Relaxed structures: P63/mmc BN(0001) on C2/c Nb2O5(001)

12 cells of BN(0001) on 2 of Nb2O5(001), with [11-20] along [010]; the film is strained by −1.8% and −2.7% in the plane and −1.4% along its normal. The learned potential PET-MAD placed the film on the substrate, for up to three pairs of terminations. DFT then relaxed up to 6 Å on each side of the interface, with the rest of the substrate held and the rest of the film rigid, and the same atoms of each slab alone.

The strained slab of P63/mmc BN(0001) alone (72 B and 72 N atoms), relaxed in r2SCAN+rVV10:
144
Lattice="4.868 0 0 0 12.77 0 0 0 30.24" pbc="T T F"
N 0.411 10.265 6.745
N 2.845 10.265 6.745
B 1.628 10.986 6.752
B 4.062 10.986 6.752
N 1.628 12.409 6.817
N 4.062 12.409 6.817
B 0.411 0.351 6.931
B 2.845 0.351 6.931
B 0.411 8.852 6.918
B 2.845 8.852 6.918
N 1.628 8.139 7.025
N 4.062 8.139 7.025
N 0.411 1.756 7.164
N 2.845 1.756 7.164
B 1.628 2.468 7.276
B 4.062 2.468 7.276
B 1.627 6.736 7.267
B 4.061 6.736 7.267
N 1.628 3.882 7.443
N 4.062 3.882 7.443
B 0.411 4.602 7.445
B 2.845 4.602 7.445
N 0.41 6.024 7.377
N 2.844 6.024 7.377
B 0.396 10.314 10.23
B 2.83 10.314 10.23
N 1.613 11.03 10.202
N 4.047 11.03 10.202
N 0.396 8.899 10.322
N 2.83 8.899 10.322
B 1.613 12.446 10.295
B 4.047 12.446 10.295
N 0.396 0.388 10.361
N 2.83 0.388 10.361
B 1.613 8.187 10.405
B 4.046 8.187 10.405
B 0.396 1.799 10.512
B 2.83 1.799 10.512
N 1.613 2.511 10.585
N 4.047 2.511 10.585
B 1.613 3.929 10.65
B 4.047 3.929 10.65
B 0.395 6.063 10.607
B 2.829 6.063 10.607
N 1.612 6.778 10.561
N 4.047 6.777 10.562
N 0.396 4.645 10.666
N 2.83 4.645 10.666
B 0.4 0.385 13.776
B 2.834 0.385 13.776
N 0.4 1.801 13.777
N 2.834 1.801 13.777
B 1.617 2.514 13.776
B 4.051 2.514 13.776
N 1.617 3.929 13.777
N 4.051 3.929 13.777
B 0.4 4.642 13.776
B 2.834 4.642 13.776
N 0.4 6.058 13.777
N 2.834 6.058 13.777
B 1.617 6.771 13.776
B 4.051 6.771 13.776
N 1.617 8.186 13.777
N 4.051 8.186 13.777
B 0.4 8.899 13.776
B 2.834 8.899 13.776
N 0.4 10.314 13.777
N 2.834 10.314 13.777
B 1.617 11.027 13.776
B 4.051 11.027 13.776
N 1.617 12.443 13.777
N 4.051 12.443 13.777
N 0.362 0.376 16.963
N 2.796 0.376 16.963
B 0.362 1.792 16.963
B 2.796 1.792 16.963
N 1.579 2.505 16.963
N 4.014 2.505 16.963
B 1.579 3.92 16.963
B 4.013 3.92 16.963
N 0.362 4.633 16.963
N 2.796 4.633 16.963
B 0.362 6.048 16.963
B 2.796 6.048 16.963
N 1.579 6.761 16.963
N 4.014 6.761 16.963
B 1.579 8.177 16.963
B 4.013 8.177 16.963
N 0.362 8.89 16.963
N 2.796 8.89 16.963
B 0.362 10.305 16.963
B 2.796 10.305 16.963
N 1.579 11.018 16.963
N 4.014 11.018 16.963
B 1.579 12.433 16.963
B 4.013 12.433 16.963
B 0.366 0.382 20.247
B 2.8 0.382 20.247
N 0.366 1.798 20.247
N 2.8 1.798 20.247
B 1.583 2.511 20.247
B 4.017 2.511 20.247
N 1.583 3.926 20.247
N 4.017 3.926 20.247
B 0.366 4.639 20.247
B 2.8 4.639 20.247
N 0.366 6.054 20.247
N 2.8 6.054 20.247
B 1.583 6.767 20.247
B 4.017 6.767 20.247
N 1.583 8.183 20.247
N 4.017 8.183 20.247
B 0.366 8.896 20.247
B 2.8 8.896 20.247
N 0.366 10.311 20.247
N 2.8 10.311 20.247
B 1.583 11.024 20.247
B 4.017 11.024 20.247
N 1.583 12.44 20.247
N 4.017 12.44 20.247
N 0.389 0.379 23.525
N 2.823 0.379 23.525
B 0.389 1.794 23.529
B 2.823 1.794 23.529
N 1.606 2.507 23.525
N 4.04 2.507 23.525
B 1.606 3.923 23.529
B 4.04 3.923 23.529
N 0.389 4.636 23.525
N 2.823 4.636 23.525
B 0.389 6.051 23.529
B 2.823 6.051 23.529
N 1.606 6.764 23.525
N 4.04 6.764 23.525
B 1.606 8.179 23.529
B 4.04 8.179 23.529
N 0.389 8.892 23.525
N 2.823 8.892 23.525
B 0.389 10.308 23.529
B 2.823 10.308 23.529
N 1.606 11.021 23.525
N 4.04 11.021 23.525
B 1.606 12.436 23.529
B 4.04 12.436 23.529
